Relaxed surfaces of V2FeGe (Ama2)

Miller indices refer to the conventional cell with roughly a = 4.6 Å, b = 6.6 Å, c = 6.6 Å. A slab's termination, or an adsorbate's site, needn't be the most stable one. Unless it was free, the lattice is the bulk crystal's, which may come from another functional.

A (011) slab (24 Fe, 24 Ge and 48 V atoms), relaxed in r2SCAN with the first 36 atoms held:
96
Lattice="9.2678 0 0 0 9.3725 0 0 0 28.6188" pbc="T T F"
Fe 1.158 2.299 11.966
Fe 5.792 2.299 11.966
Fe 1.158 6.985 11.966
Fe 5.792 6.985 11.966
Ge 3.475 2.356 13.125
Ge 8.109 2.356 13.125
Ge 3.475 7.042 13.125
Ge 8.109 7.042 13.125
V 0 0.014 13.171
V 2.317 0.014 13.171
V 4.634 0.014 13.171
V 6.951 0.014 13.171
V 0 4.701 13.171
V 2.317 4.701 13.171
V 4.634 4.701 13.171
V 6.951 4.701 13.171
V 1.158 2.314 14.351
V 5.792 2.314 14.351
V 1.158 7.001 14.351
V 5.792 7.001 14.351
V 3.475 1.197 15.47
V 8.109 1.197 15.47
Fe 3.475 3.498 15.457
Fe 8.109 3.498 15.457
Ge 1.158 4.657 15.513
Ge 5.792 4.657 15.513
V 3.475 5.883 15.47
V 8.109 5.883 15.47
Fe 3.475 8.184 15.457
Fe 8.109 8.184 15.457
Ge 1.158 9.343 15.513
Ge 5.792 9.343 15.513
Fe 1.158 2.304 16.653
Fe 5.792 2.304 16.653
Fe 1.158 6.99 16.653
Fe 5.792 6.99 16.653
Fe 1.158 2.114 7.44
Fe 5.792 6.8 7.44
Ge 3.523 2.344 8.266
Ge 8.062 2.344 8.266
Ge 3.428 7.031 8.266
Ge 8.157 7.031 8.266
V 0.067 0.025 8.567
V 2.25 0.025 8.567
V 0.004 4.656 8.598
V 2.313 4.656 8.598
V 4.701 4.711 8.567
V 6.883 4.711 8.567
V 4.638 9.342 8.598
V 6.947 9.342 8.598
V 5.792 2.296 9.473
V 1.158 6.982 9.473
V 1.158 2.331 9.633
V 5.792 7.017 9.633
V 3.465 1.209 10.756
V 8.12 1.209 10.756
Fe 3.464 3.471 10.77
Fe 8.12 3.471 10.77
V 3.486 5.895 10.756
V 8.099 5.895 10.756
Fe 3.487 8.157 10.77
Fe 8.098 8.157 10.77
Ge 5.792 4.63 10.869
Ge 1.158 4.679 10.866
Ge 1.158 9.317 10.869
Ge 5.792 9.366 10.866
Ge 3.514 2.327 17.788
Ge 8.071 2.327 17.788
V 0.001 4.683 17.835
V 2.316 4.683 17.835
Ge 3.437 7.014 17.788
Ge 8.148 7.014 17.788
V 4.634 9.369 17.835
V 6.95 9.369 17.835
V 4.635 4.684 17.856
V 6.95 4.684 17.856
V 0.001 9.37 17.856
V 2.316 9.37 17.856
V 1.158 2.3 19.036
V 5.792 6.986 19.036
V 5.792 2.301 19.243
V 1.158 6.987 19.243
Fe 3.447 3.518 19.972
Fe 8.138 3.518 19.972
Fe 3.504 8.204 19.972
Fe 8.081 8.204 19.972
V 3.438 1.118 20.074
V 8.147 1.118 20.074
V 3.513 5.804 20.074
V 8.072 5.804 20.074
Ge 1.158 4.652 20.269
Ge 5.792 9.338 20.269
Ge 5.792 4.605 20.361
Ge 1.158 9.291 20.361
Fe 1.158 2.308 21.201
Fe 5.792 6.995 21.201

A (011) slab (12 Fe, 12 Ge and 24 V atoms), relaxed in r2SCAN with the first 16 atoms held:
48
Lattice="4.6339 0 0 0 9.3725 0 0 0 27.4791" pbc="T T F"
Fe 1.158 2.299 11.966
Fe 1.158 6.985 11.966
Ge 3.475 2.356 13.125
Ge 3.475 7.042 13.125
V 0 0.014 13.171
V 2.317 0.014 13.171
V 0 4.701 13.171
V 2.317 4.701 13.171
V 1.158 2.314 14.351
V 1.158 7.001 14.351
V 3.475 1.197 15.47
Fe 3.475 3.498 15.457
Ge 1.158 4.657 15.513
V 3.475 5.883 15.47
Fe 3.475 8.184 15.457
Ge 1.158 9.343 15.513
Fe 1.158 2.085 7.367
Fe 1.158 6.771 7.367
Ge 3.475 2.329 8.251
Ge 3.475 7.015 8.251
V 0.057 4.666 8.542
V 2.26 4.666 8.542
V 0.057 9.353 8.542
V 2.26 9.353 8.542
V 1.158 2.315 9.612
V 1.158 7.001 9.612
V 3.475 1.209 10.738
V 3.475 5.896 10.738
Fe 3.475 3.473 10.759
Fe 3.475 8.159 10.759
Ge 1.158 4.653 10.861
Ge 1.158 9.34 10.861
Fe 1.158 2.319 16.685
Fe 1.158 7.005 16.685
V 2.319 0.009 17.824
V 4.632 0.009 17.824
Ge 3.475 2.335 17.785
V 2.319 4.695 17.824
V 4.632 4.695 17.824
Ge 3.475 7.021 17.785
V 1.158 2.307 19.224
V 1.158 6.993 19.224
Fe 3.475 3.547 19.923
Fe 3.475 8.234 19.923
V 3.475 1.083 20.042
V 3.475 5.769 20.042
Ge 1.158 4.631 20.266
Ge 1.158 9.318 20.266

A (100) slab (12 Fe, 12 Ge and 24 V atoms), relaxed in r2SCAN:
48
Lattice="6.631 0 0 0 6.6238 0 0 0 28.4617" pbc="T T F"
V 3.444 3.519 7.314
Ge 5.004 1.619 8.275
Ge 1.584 5.012 8.361
V 2.511 0.835 8.53
V 5.78 4.072 8.516
Fe 4.057 5.841 8.636
Fe 0.791 2.557 8.668
V 6.626 0.04 9.438
V 3.298 3.32 9.541
Fe 4.088 0.873 10.736
V 5.754 2.513 10.711
Ge 1.609 1.674 10.808
Fe 0.77 4.191 10.765
Ge 4.952 5.007 10.79
V 2.436 5.836 10.759
V 3.305 3.322 11.916
V 6.627 6.622 11.873
V 2.462 0.793 13.077
Ge 4.947 1.628 13.062
Fe 0.762 2.476 13.08
V 5.778 4.104 13.069
Ge 1.623 4.944 13.083
Fe 4.082 5.795 13.076
V 6.63 0.007 14.23
V 3.315 3.305 14.232
Fe 4.078 0.836 15.382
Ge 1.631 1.684 15.399
V 5.777 2.519 15.384
Fe 0.767 4.14 15.386
Ge 4.938 4.992 15.379
V 2.463 5.831 15.392
V 6.62 6.613 16.546
V 3.311 3.314 16.589
Ge 4.924 1.638 17.653
Fe 0.772 2.439 17.726
V 5.752 4.1 17.703
Ge 1.637 4.928 17.671
Fe 4.085 5.744 17.697
V 2.439 0.799 17.751
V 6.614 6.616 18.921
V 3.311 3.272 19.023
Fe 4.107 0.755 19.793
Fe 0.741 4.094 19.826
V 5.827 2.476 19.932
V 2.464 5.864 19.945
Ge 4.9 4.924 20.1
Ge 1.688 1.693 20.186
V 0.129 6.417 21.148

A (101) slab (12 Fe, 12 Ge and 24 V atoms), relaxed in r2SCAN with the first 16 atoms held:
48
Lattice="6.6238 0 0 0 8.0897 0 0 0 25.0274" pbc="T T F"
Fe 5.779 1.296 11.078
Fe 4.157 5.341 11.078
Ge 1.624 0.591 11.571
V 3.312 2.586 11.59
Ge 1.688 4.636 11.571
V 0 6.631 11.59
V 5.833 3.95 12.05
V 4.103 7.995 12.05
Fe 0.845 2.623 12.977
Fe 2.467 6.668 12.977
Ge 4.999 1.919 13.47
V 3.312 3.913 13.489
Ge 4.936 5.963 13.47
V 0 7.958 13.489
V 2.521 1.233 13.949
V 0.791 5.277 13.949
Fe 3.84 2.867 7.484
Fe 6.096 6.912 7.484
Ge 1.531 1.843 7.706
V 6.507 3.863 7.698
Ge 1.781 5.888 7.706
V 3.429 7.908 7.698
V 5.645 1.349 8.258
V 4.291 5.393 8.258
Fe 2.51 4.003 9.23
Fe 0.802 8.048 9.23
V 3.284 1.218 9.619
V 0.028 5.263 9.619
Ge 4.942 3.324 9.724
Ge 4.994 7.369 9.724
V 0.785 2.627 10.117
V 2.527 6.672 10.117
Fe 5.778 3.933 14.872
Fe 4.157 7.978 14.872
Ge 1.625 3.233 15.36
Ge 1.687 7.278 15.36
V 6.608 1.209 15.471
V 3.328 5.254 15.471
V 4.124 2.563 15.847
V 5.812 6.608 15.846
Fe 2.372 1.166 16.722
Fe 0.94 5.211 16.722
Ge 4.819 0.601 17.324
V 0.037 2.604 17.33
Ge 5.118 4.645 17.324
V 3.276 6.649 17.33
V 2.781 3.531 17.66
V 0.531 7.574 17.66

A (110) slab (12 Fe, 12 Ge and 24 V atoms), relaxed in r2SCAN:
48
Lattice="6.631 0 0 0 8.0838 0 0 0 25.0443" pbc="T T F"
V 2.952 0.84 7.4
Fe 0.509 5.215 7.415
Ge 5.149 2.188 7.625
V 3.098 3.964 7.597
V 0.042 0.09 7.706
Ge 4.743 6.174 7.732
V 2.212 6.618 8.24
Fe 0.958 2.634 8.28
V 5.862 4.054 9.136
Fe 4.072 8.064 9.262
V 3.362 2.724 9.59
V 6.564 6.774 9.623
Ge 1.627 0.684 9.691
Ge 1.652 4.676 9.763
V 5.759 1.362 10.108
Fe 4.08 5.39 10.128
Fe 0.784 2.715 11.119
V 2.472 6.741 11.068
Ge 4.956 3.432 11.541
V 3.311 1.395 11.554
V 6.615 5.431 11.583
Ge 4.941 7.434 11.579
Fe 0.769 0.037 12.032
V 2.477 4.077 12.104
V 5.793 1.408 12.941
Fe 4.084 5.448 13.012
V 3.3 0.054 13.462
Ge 1.641 2.053 13.504
V 6.626 4.09 13.491
Ge 1.625 6.135 13.466
Fe 4.099 2.77 13.926
V 5.788 6.828 13.976
Fe 0.764 0.095 14.916
V 2.443 4.124 14.936
Ge 4.968 0.809 15.282
Ge 4.942 4.801 15.353
V 3.249 6.794 15.421
V 0.047 2.761 15.455
Fe 0.757 5.505 15.782
V 2.547 1.431 15.909
Fe 4.273 2.852 16.763
V 5.526 6.95 16.805
V 3.358 5.396 17.339
Ge 1.427 7.395 17.311
V 6.413 1.521 17.448
Ge 1.834 3.297 17.419
Fe 3.824 0.271 17.63
V 6.268 4.644 17.644

A (211) slab (20 Fe, 20 Ge and 40 V atoms), relaxed in r2SCAN with the first 32 atoms held:
80
Lattice="9.3725 0 0 0.0101 10.4555 0 0 0 24.4015" pbc="T T F"
Fe 2.397 3.644 10.377
Fe 7.084 3.644 10.377
Ge 2.345 7.833 10.891
Ge 7.032 7.833 10.891
V 2.382 1.506 11.434
V 7.068 1.506 11.434
Ge 0.039 0.464 11.949
Ge 4.726 0.464 11.949
V 4.682 3.077 11.95
V 9.368 3.077 11.95
Fe 1.203 5.742 11.924
V 3.505 5.731 11.93
Fe 5.89 5.742 11.924
V 8.191 5.731 11.93
V 4.687 8.305 11.95
V 9.373 8.305 11.95
Fe 2.402 9.898 12.454
Fe 7.089 9.898 12.454
Ge 2.34 3.632 12.968
Ge 7.027 3.632 12.968
V 2.387 7.76 13.511
V 7.073 7.76 13.511
Fe 1.198 1.541 14.001
V 3.5 1.53 14.007
Fe 5.885 1.541 14.001
V 8.186 1.53 14.007
V 4.682 4.104 14.027
V 9.368 4.104 14.027
Ge 0.044 6.719 14.026
Ge 4.731 6.719 14.026
V 4.687 9.331 14.027
V 9.373 9.331 14.027
V 2.399 10.037 7.251
V 7.085 10.037 7.251
V 0.299 6.047 7.71
V 4.986 6.047 7.71
Ge 0.071 8.85 7.681
Ge 4.757 8.85 7.681
V 0.065 1.027 7.751
V 4.751 1.027 7.751
V 3.367 3.795 7.802
V 8.053 3.795 7.802
Fe 1.167 3.629 8.049
Fe 5.854 3.629 8.049
Fe 2.389 7.991 8.391
Fe 7.075 7.991 8.391
Ge 2.373 1.567 8.831
Ge 7.059 1.567 8.831
V 2.384 5.777 9.251
V 7.071 5.777 9.251
V 4.681 7.276 9.761
V 9.367 7.276 9.761
Fe 1.19 9.941 9.844
V 3.559 9.926 9.825
Fe 5.876 9.941 9.844
V 8.245 9.926 9.825
V 0.008 2.028 9.85
V 4.694 2.028 9.85
Ge 0.028 4.7 9.933
Ge 4.714 4.7 9.933
Fe 2.375 5.698 14.437
Fe 7.062 5.698 14.437
Ge 2.365 9.811 15.081
Ge 7.051 9.811 15.081
V 2.402 3.547 15.663
V 7.089 3.547 15.663
Fe 1.207 7.759 15.906
Fe 5.893 7.759 15.906
V 3.685 7.795 16.107
V 8.371 7.795 16.107
V 0.043 10.432 16.134
V 4.73 10.432 16.134
Ge 0.054 2.556 16.231
Ge 4.74 2.556 16.231
V 0.018 5.241 16.151
V 4.704 5.241 16.151
Fe 2.433 1.419 16.325
Fe 7.12 1.419 16.325
Ge 2.339 5.803 16.965
Ge 7.025 5.803 16.965

A (113) slab (24 Fe, 24 Ge and 48 V atoms), relaxed in r2SCAN with the first 32 atoms held:
96
Lattice="8.0838 0 0 0.1149 13.1804 0 0 0 25.0992" pbc="T T F"
V 2.771 3.224 11.133
V 6.797 4.866 11.1
V 2.829 9.814 11.133
V 6.854 11.456 11.1
Ge 2.053 0.751 11.573
Ge 6.146 0.782 11.591
Fe 0.086 2.437 11.56
V 4.173 5.723 11.599
Ge 2.11 7.341 11.573
Ge 6.204 7.372 11.591
Fe 0.143 9.028 11.56
V 4.23 12.313 11.599
Fe 5.457 3.241 12.028
Fe 5.514 9.831 12.028
V 1.443 4.865 12.088
V 1.501 11.455 12.088
V 4.083 1.557 13.011
V 0.115 6.505 13.044
V 4.141 8.147 13.011
V 0.172 13.096 13.044
V 1.459 2.414 13.51
Ge 7.48 4.032 13.483
Ge 3.49 4.063 13.501
Fe 5.513 5.719 13.471
V 1.517 9.005 13.51
Ge 7.538 10.622 13.483
Ge 3.547 10.654 13.501
Fe 5.571 12.309 13.471
Fe 2.801 6.523 13.938
Fe 2.858 13.113 13.938
V 6.813 1.556 13.999
V 6.871 8.146 13.999
V 4.229 4.992 7.316
V 4.287 11.582 7.316
V 0.256 3.079 7.393
V 0.313 9.669 7.393
Ge 7.364 0.701 7.722
Ge 3.361 0.897 7.706
Fe 5.337 2.546 7.713
V 1.392 5.724 7.696
Ge 7.421 7.291 7.722
Ge 3.419 7.487 7.706
Fe 5.394 9.136 7.713
V 1.45 12.315 7.696
Fe 2.861 3.381 8.322
V 6.857 4.808 8.299
Fe 2.918 9.972 8.322
V 6.915 11.398 8.299
V 1.372 1.627 9.174
V 5.484 6.521 9.224
V 1.43 8.217 9.174
V 5.541 13.111 9.224
V 6.806 2.409 9.592
Fe 2.769 5.748 9.593
V 6.863 9 9.592
Fe 2.827 12.339 9.593
Ge 0.775 4.081 9.706
Ge 4.795 4.072 9.724
Ge 0.833 10.671 9.706
Ge 4.852 10.662 9.724
Fe 0.093 6.555 10.142
Fe 0.151 13.145 10.142
V 4.099 1.565 10.175
V 4.156 8.155 10.175
V 5.467 3.197 14.968
V 1.436 4.801 14.967
V 5.525 9.788 14.968
V 1.493 11.392 14.967
Ge 4.754 0.747 15.348
Ge 4.811 7.338 15.348
Ge 0.741 0.745 15.355
Fe 2.796 2.42 15.402
Ge 0.799 7.335 15.355
Fe 2.854 9.01 15.402
V 6.889 5.641 15.49
V 6.946 12.231 15.49
Fe 0.074 3.197 15.825
Fe 0.131 9.787 15.825
V 4.157 4.895 15.896
V 4.214 11.485 15.896
V 2.688 0.023 16.798
V 2.745 6.613 16.798
V 6.744 1.394 16.867
V 6.802 7.984 16.867
Fe 0.211 5.679 17.328
Fe 0.268 12.27 17.328
Ge 6.304 3.899 17.37
Ge 2.246 4.102 17.426
Ge 6.361 10.49 17.37
Ge 2.304 10.692 17.426
V 4.254 2.278 17.48
V 4.312 8.869 17.48
V 1.292 1.745 17.624
Fe 5.446 6.252 17.578
V 1.349 8.335 17.624
Fe 5.503 12.842 17.578

A (122) slab (20 Fe, 20 Ge and 40 V atoms), relaxed in r2SCAN with the first 32 atoms held:
80
Lattice="9.3725 0 0 4.6913 10.3852 0 0 0 24.491" pbc="T T F"
V 4.677 6.154 10.417
V 9.363 6.154 10.417
Ge 4.721 1.996 10.938
Ge 9.407 1.996 10.938
V 4.677 8.222 11.462
V 9.363 8.222 11.462
V 3.495 4.083 11.945
Fe 5.879 4.089 11.934
V 8.181 4.083 11.945
Fe 10.566 4.089 11.934
Ge 7.022 9.276 11.944
Ge 11.708 9.276 11.944
Fe 2.387 1.482 11.955
Fe 7.074 1.482 11.955
V 7.063 6.655 11.992
V 11.75 6.655 11.992
V 4.677 10.289 12.508
V 9.363 10.289 12.508
Ge 4.721 6.131 13.029
Ge 9.407 6.131 13.029
V 4.672 1.972 13.553
V 9.358 1.972 13.553
Ge 2.33 3.026 14.035
Ge 7.017 3.026 14.035
Fe 7.074 5.617 14.046
Fe 11.76 5.617 14.046
Fe 5.879 8.224 14.025
V 8.181 8.218 14.036
Fe 10.566 8.224 14.025
V 12.867 8.218 14.036
V 2.372 0.406 14.083
V 7.058 0.406 14.083
V 9.296 10.298 7.427
V 13.982 10.298 7.427
Ge 2.303 1.11 7.536
Ge 6.989 1.11 7.536
V 6.955 8.832 7.693
V 11.642 8.832 7.693
Fe 2.29 3.75 7.804
Fe 6.977 3.75 7.804
V 3.47 6.004 7.796
V 8.156 6.004 7.796
Fe 5.952 6.219 8.062
Fe 10.638 6.219 8.062
V 4.647 2.004 8.332
V 9.334 2.004 8.332
Ge 4.642 8.196 8.806
Ge 9.329 8.196 8.806
V 4.694 4.063 9.326
V 9.38 4.063 9.326
V 2.369 2.518 9.813
V 7.055 2.518 9.813
Fe 7.047 7.747 9.831
Fe 11.733 7.747 9.831
Fe 5.873 10.339 9.834
Fe 10.559 10.339 9.834
V 8.155 10.366 9.791
V 12.842 10.366 9.791
Ge 2.353 5.104 9.964
Ge 7.04 5.104 9.964
V 4.68 4.06 14.574
V 9.366 4.06 14.574
Ge 4.706 10.331 15.139
Ge 9.392 10.331 15.139
V 4.698 6.139 15.665
V 9.384 6.139 15.665
Fe 1.22 1.962 15.952
Fe 5.906 1.962 15.952
V 3.453 2.026 16.121
V 8.14 2.026 16.121
Fe 7.061 9.702 16.067
Fe 11.747 9.702 16.067
Ge 7.033 7.11 16.231
Ge 11.719 7.11 16.231
V 2.423 4.399 16.27
V 7.109 4.399 16.27
V 4.68 8.327 16.569
V 9.366 8.327 16.569
Ge 4.784 3.918 17.152
Ge 9.47 3.918 17.152

A (031) slab (20 Fe, 20 Ge and 40 V atoms), relaxed in r2SCAN with the first 32 atoms held:
80
Lattice="4.6339 0 0 0 20.9667 0 0 0 24.5133" pbc="T T F"
Fe 3.475 10.435 10.429
Fe 3.475 20.919 10.429
Ge 3.475 4.179 10.949
Ge 3.475 14.662 10.949
V 3.475 8.382 11.47
V 3.475 18.865 11.47
V 0 2.105 12.037
V 2.317 2.105 12.037
Fe 1.158 9.901 12.033
V 0 12.588 12.037
V 2.317 12.588 12.037
Fe 1.158 20.385 12.033
V 1.158 4.69 12.064
Ge 1.158 7.305 12.056
V 1.158 15.173 12.064
Ge 1.158 17.788 12.056
Fe 3.475 6.243 12.524
Fe 3.475 16.727 12.524
Ge 3.475 10.47 13.044
Ge 3.475 20.954 13.044
V 3.475 4.19 13.565
V 3.475 14.674 13.565
Fe 1.158 5.709 14.127
V 0 8.396 14.132
V 2.317 8.396 14.132
Fe 1.158 16.193 14.127
V 0 18.88 14.132
V 2.317 18.88 14.132
V 1.158 0.498 14.159
Ge 1.158 3.113 14.151
V 1.158 10.981 14.159
Ge 1.158 13.596 14.151
V 3.475 6.574 7.309
V 3.475 17.057 7.309
Ge 1.158 5.213 7.698
Ge 1.158 15.696 7.698
V 1.158 2.52 7.817
V 1.158 13.004 7.817
Fe 1.158 7.732 7.878
V 0.164 10.44 7.908
V 2.153 10.44 7.908
Fe 1.158 18.216 7.878
V 0.164 20.923 7.908
V 2.153 20.923 7.908
Fe 3.475 4.232 8.358
Fe 3.475 14.715 8.358
Ge 3.475 8.414 8.925
Ge 3.475 18.897 8.925
V 3.475 2.079 9.274
V 3.475 12.562 9.274
Fe 1.158 3.649 9.839
Fe 1.158 14.133 9.839
V 0.014 6.26 9.93
V 2.303 6.26 9.93
V 1.158 8.868 9.937
V 0.014 16.743 9.93
V 2.303 16.743 9.93
V 1.158 19.352 9.937
Ge 1.158 1.052 10.012
Ge 1.158 11.535 10.012
Fe 3.475 2.072 14.574
Fe 3.475 12.555 14.574
Ge 3.475 6.228 15.143
Ge 3.475 16.711 15.143
V 3.475 10.42 15.736
V 3.475 20.904 15.736
V 0.032 4.13 16.134
V 2.285 4.13 16.134
V 0.032 14.613 16.134
V 2.285 14.613 16.134
Fe 1.158 1.675 16.264
Ge 1.158 9.506 16.345
Fe 1.158 12.159 16.264
Ge 1.158 19.989 16.345
V 1.158 6.932 16.404
V 1.158 17.415 16.404
Fe 3.475 8.218 16.506
Fe 3.475 18.702 16.506
Ge 3.475 2.084 17.134
Ge 3.475 12.567 17.134

A (131) slab (24 Fe, 24 Ge and 48 V atoms), relaxed in r2SCAN with the first 32 atoms held:
96
Lattice="8.0897 0 0 -0.1265 13.1803 0 0 0 25.0918" pbc="T T F"
Fe 4.013 1.702 11.098
V 0.005 3.326 11.131
Fe 3.95 8.292 11.098
V -0.058 9.916 11.131
V 1.359 0.889 11.633
Fe 5.34 4.193 11.604
Ge 3.327 5.833 11.626
Ge 7.372 5.801 11.571
V 1.295 7.479 11.633
Fe 5.277 10.783 11.604
Ge 3.264 12.423 11.626
Ge 7.308 12.391 11.571
V 2.686 3.325 12.046
V 2.622 9.916 12.046
V 6.767 1.684 12.085
V 6.704 8.274 12.085
V 5.44 0.042 13.04
Fe 1.295 5.008 13.007
V 5.377 6.632 13.04
Fe 1.232 11.598 13.007
Fe 2.686 0.909 13.513
Ge 0.672 2.549 13.534
Ge 4.717 2.517 13.48
V 6.731 4.195 13.542
Fe 2.623 7.499 13.513
Ge 0.609 9.139 13.534
Ge 4.654 9.107 13.48
V 6.667 10.785 13.542
V 0.031 0.042 13.955
V 4.05 4.99 13.994
V -0.032 6.632 13.955
V 3.986 11.58 13.994
V 5.597 3.541 7.405
V 5.533 10.131 7.405
Fe 1.448 1.436 7.453
Fe 1.385 8.026 7.453
V 6.64 0.845 7.715
Fe 2.539 3.992 7.715
Ge 0.55 5.688 7.725
Ge 4.501 5.878 7.671
V 6.577 7.435 7.715
Fe 2.476 10.582 7.715
Ge 0.487 12.278 7.725
Ge 4.437 12.468 7.671
V 0.116 3.142 8.215
V 0.053 9.733 8.215
V 4.084 1.805 8.261
V 4.021 8.395 8.261
V 2.687 0.05 9.227
Fe 6.686 4.972 9.209
V 2.623 6.641 9.227
Fe 6.623 11.562 9.209
Fe 8.034 0.826 9.628
V 3.99 4.213 9.638
Fe 7.971 7.416 9.628
V 3.927 10.803 9.638
Ge 6.047 2.526 9.733
Ge 5.984 9.116 9.733
Ge 2.03 2.498 9.753
Ge 1.967 9.088 9.753
V 5.402 0.003 10.103
V 5.339 6.593 10.103
V 1.33 4.98 10.164
V 1.267 11.57 10.164
Fe 6.74 1.739 14.924
V 2.7 3.356 14.946
Fe 6.677 8.329 14.924
V 2.637 9.946 14.946
Fe -0.024 4.184 15.449
Ge 1.975 5.838 15.39
Ge 6.027 5.855 15.375
Fe -0.087 10.774 15.449
Ge 1.912 12.428 15.39
Ge 5.964 12.445 15.375
V 4.089 0.941 15.524
V 4.025 7.532 15.524
V 1.395 1.721 15.923
V 5.416 3.383 15.867
V 1.332 8.311 15.923
V 5.352 9.973 15.867
Fe 3.957 5.195 16.805
V 7.991 6.585 16.811
Fe 3.893 11.785 16.805
V 7.928 13.175 16.811
Fe 5.486 0.867 17.37
Ge 7.482 2.479 17.378
Ge 3.503 2.712 17.372
Fe 5.423 7.457 17.37
Ge 7.419 9.069 17.378
Ge 3.44 9.302 17.372
V 1.447 4.306 17.517
V 1.384 10.896 17.517
V 6.545 4.904 17.682
V 6.482 11.495 17.682
V 2.649 0.276 17.764
V 2.586 6.866 17.764
